Relaxed point defects in Cu2SiTeS2 (Cmc21)

Each is one defect in a periodic cell, named by the atoms that it adds and removes. Nearby atoms may have rearranged, and its site needn't be the most stable one. Unless it was free, the lattice is the bulk crystal's, which may come from another functional.

Si in place of one Te atom (Cu24S24Si13Te11, charge -1, atomic moments summing to 0.6 μB), loosely relaxed in r2SCAN:
72
Lattice="-11.2107 0 0 -5.6054 10.0393 0 0 0 -12.8514" pbc="T T T"
Cu -9.176 1.031 -12.824
Cu -2.004 1.023 -12.807
Cu -7.629 4.356 -12.849
Cu -13.228 7.7 -12.848
Te -5.598 1.125 -10.683
Te -11.208 4.444 -10.682
Te -5.596 7.816 -10.688
S -7.453 4.44 -10.562
S -3.765 4.443 -10.569
S -13.059 7.796 -10.559
S -9.362 7.796 -10.562
S -9.394 1.108 -10.545
S -1.822 1.12 -10.532
Si -5.614 5.351 -10.044
Si -11.214 8.699 -10.042
Si -11.214 2.012 -9.809
Cu -7.664 2.31 -9.633
Cu -3.567 2.33 -9.622
Cu -13.238 5.662 -9.637
Cu -9.204 5.673 -9.629
Cu -14.787 9.048 -9.633
Cu -7.641 9.038 -9.635
Si -11.213 2.218 -7.47
Te -5.611 5.569 -7.482
Te -11.223 8.921 -7.485
S -13.02 5.567 -7.358
S -9.383 5.586 -7.35
S -7.479 2.24 -7.344
S -3.722 2.238 -7.338
S -14.98 8.95 -7.346
S -7.447 8.956 -7.34
Si -11.187 4.49 -6.928
Si -5.596 1.341 -6.835
Si -5.609 8.031 -6.836
Cu -9.372 1.118 -6.5
Cu -1.793 1.12 -6.495
Cu -3.549 4.372 -6.453
Cu -7.648 4.36 -6.445
Cu -13.238 7.678 -6.444
Cu -9.181 7.705 -6.441
Te -5.597 1.115 -4.272
Te -11.206 4.455 -4.31
Te -5.596 7.798 -4.273
S -9.382 1.098 -4.153
S -3.764 4.441 -4.152
S -1.842 1.099 -4.148
S -7.458 4.445 -4.148
S -13.061 7.799 -4.145
S -9.366 7.793 -4.144
Si -11.222 2.029 -3.616
Si -5.615 5.343 -3.62
Si -11.216 8.697 -3.621
Cu -7.649 2.314 -3.232
Cu -3.578 2.327 -3.212
Cu -13.235 5.661 -3.237
Cu -9.211 5.67 -3.219
Cu -14.802 9.03 -3.209
Cu -7.633 9.016 -3.221
Te -11.212 2.229 -1.053
Te -5.614 5.574 -1.06
Te -11.217 8.922 -1.062
S -7.445 2.242 -0.933
S -3.753 2.239 -0.921
S -13.047 5.594 -0.941
S -9.368 5.59 -0.928
S -14.968 8.943 -0.918
S -7.443 8.953 -0.923
Si -5.597 1.338 -0.391
Si -11.206 4.677 -0.372
Si -5.6 8.034 -0.394
Cu -3.567 4.371 -0.012
Cu -9.174 7.716 -0.005

Si in place of one Cu atom (Cu23S24Si13Te12, charge +3), loosely relaxed in r2SCAN:
72
Lattice="-11.2107 0 0 -5.6054 10.0393 0 0 0 -12.8514" pbc="T T T"
Cu -2.115 0.99 -12.83
Cu -3.525 4.379 -12.826
Cu -13.194 7.719 -12.824
Cu -9.17 7.701 -12.833
S -9.366 1.103 -10.686
Te -5.575 1.107 -10.645
S -1.893 1.076 -10.563
S -3.739 4.45 -10.552
Te -11.173 4.512 -10.65
S -7.428 4.454 -10.571
S -13.056 7.781 -10.552
S -9.368 7.775 -10.553
Te -5.619 7.818 -10.649
Si -11.33 2.07 -10.056
Si -5.585 5.34 -10
Si -11.213 8.674 -9.999
Cu -7.612 2.325 -9.674
Cu -14.773 9.021 -9.657
Cu -3.569 2.365 -9.592
Cu -13.249 5.672 -9.609
Cu -9.133 5.688 -9.592
Cu -7.67 9.004 -9.603
Te -11.201 2.215 -7.524
Te -11.216 8.914 -7.464
S -7.437 2.252 -7.386
Te -5.598 5.57 -7.449
S -14.959 8.951 -7.377
S -3.748 2.257 -7.322
S -13.036 5.605 -7.333
S -9.332 5.591 -7.324
S -7.444 8.947 -7.33
Si -5.593 1.336 -6.827
Si -11.185 4.694 -6.844
Si -5.59 8.038 -6.829
Cu -9.149 1.023 -6.476
Cu -2.015 1.014 -6.425
Cu -7.619 4.333 -6.401
Cu -3.544 4.378 -6.41
Cu -13.244 7.718 -6.412
Cu -9.169 7.716 -6.433
Te -5.603 1.116 -4.253
Te -11.189 4.456 -4.271
Te -5.585 7.805 -4.259
S -9.346 1.076 -4.181
S -9.373 7.775 -4.15
S -1.853 1.089 -4.133
S -7.437 4.43 -4.11
S -3.737 4.439 -4.123
S -13.072 7.79 -4.12
Si -11.2 1.979 -3.741
Si -5.588 5.348 -3.628
Si -11.217 8.693 -3.65
Cu -7.652 8.998 -3.259
Cu -7.668 2.302 -3.221
Cu -3.58 2.329 -3.217
Cu -13.225 5.665 -3.226
Cu -9.174 5.677 -3.231
Cu -14.782 9.049 -3.202
Te -11.29 2.224 -1.063
Te -11.208 8.876 -1.078
Te -5.559 5.598 -1.046
S -7.496 8.956 -0.959
S -7.54 2.199 -0.901
S -3.831 2.278 -0.931
S -13.016 5.589 -0.929
S -9.326 5.596 -0.945
S -14.972 9.012 -0.889
Si -5.558 1.225 -0.323
Si -11.155 4.764 -0.328
Si -5.727 8.021 -0.316
Si -9.24 1.044 -0.054
Cu -7.606 4.366 -0.01

Si in place of one Cu atom (Cu23S24Si13Te12, charge +2, atomic moments summing to 0.7 μB), relaxed in r2SCAN:
72
Lattice="-11.2107 0 0 -5.6054 10.0393 0 0 0 -12.8514" pbc="T T T"
Si -8.93 0.931 -12.804
Cu -1.979 1.005 -12.826
Cu -3.513 4.376 -12.822
Cu -13.227 7.644 -12.831
Cu -9.205 7.722 -12.848
Te -5.665 1.134 -10.708
Te -5.64 7.821 -10.676
S -3.769 4.444 -10.552
Te -11.203 4.504 -10.641
S -7.468 4.479 -10.568
S -13.097 7.788 -10.558
S -9.405 7.805 -10.569
S -9.465 1.13 -10.493
S -1.927 1.087 -10.547
Si -11.368 2.064 -9.982
Si -5.613 5.355 -10.025
Si -11.254 8.704 -10.033
Cu -3.648 2.336 -9.619
Cu -7.693 2.366 -9.644
Cu -13.274 5.673 -9.612
Cu -9.177 5.719 -9.598
Cu -14.813 9.031 -9.641
Cu -7.69 9.006 -9.609
Te -5.611 5.573 -7.481
Te -11.234 8.919 -7.486
Te -11.24 2.232 -7.445
S -7.452 2.264 -7.367
S -14.98 8.94 -7.36
S -3.765 2.252 -7.341
S -13.051 5.599 -7.329
S -9.36 5.599 -7.324
S -7.463 8.956 -7.332
Si -5.607 1.339 -6.841
Si -11.203 4.698 -6.805
Si -5.615 8.033 -6.832
Cu -9.164 1.018 -6.472
Cu -2.045 1.017 -6.387
Cu -7.624 4.364 -6.426
Cu -3.567 4.373 -6.425
Cu -13.249 7.712 -6.424
Cu -9.187 7.722 -6.429
Te -5.554 1.115 -4.28
Te -5.612 7.805 -4.271
S -9.326 1.069 -4.178
Te -11.182 4.455 -4.236
S -1.813 1.092 -4.097
S -3.749 4.439 -4.137
S -7.452 4.464 -4.141
S -13.06 7.774 -4.141
S -9.379 7.784 -4.142
Si -11.163 1.98 -3.656
Si -5.597 5.352 -3.632
Si -11.225 8.696 -3.635
Cu -7.617 2.323 -3.318
Cu -14.792 9.013 -3.255
Cu -3.546 2.341 -3.209
Cu -13.235 5.655 -3.224
Cu -9.178 5.692 -3.201
Cu -7.661 9.001 -3.231
S -7.332 2.341 -1.055
Te -5.554 5.574 -1.058
Te -11.252 8.913 -1.069
Te -11.101 2.154 -1
S -15.005 8.841 -0.98
S -3.693 2.268 -0.925
S -12.985 5.529 -0.937
S -9.32 5.598 -0.915
S -7.497 8.948 -0.941
Si -5.499 1.313 -0.404
Si -5.709 7.997 -0.365
Si -11.129 4.694 -0.326
Cu -7.582 4.381 -0.005
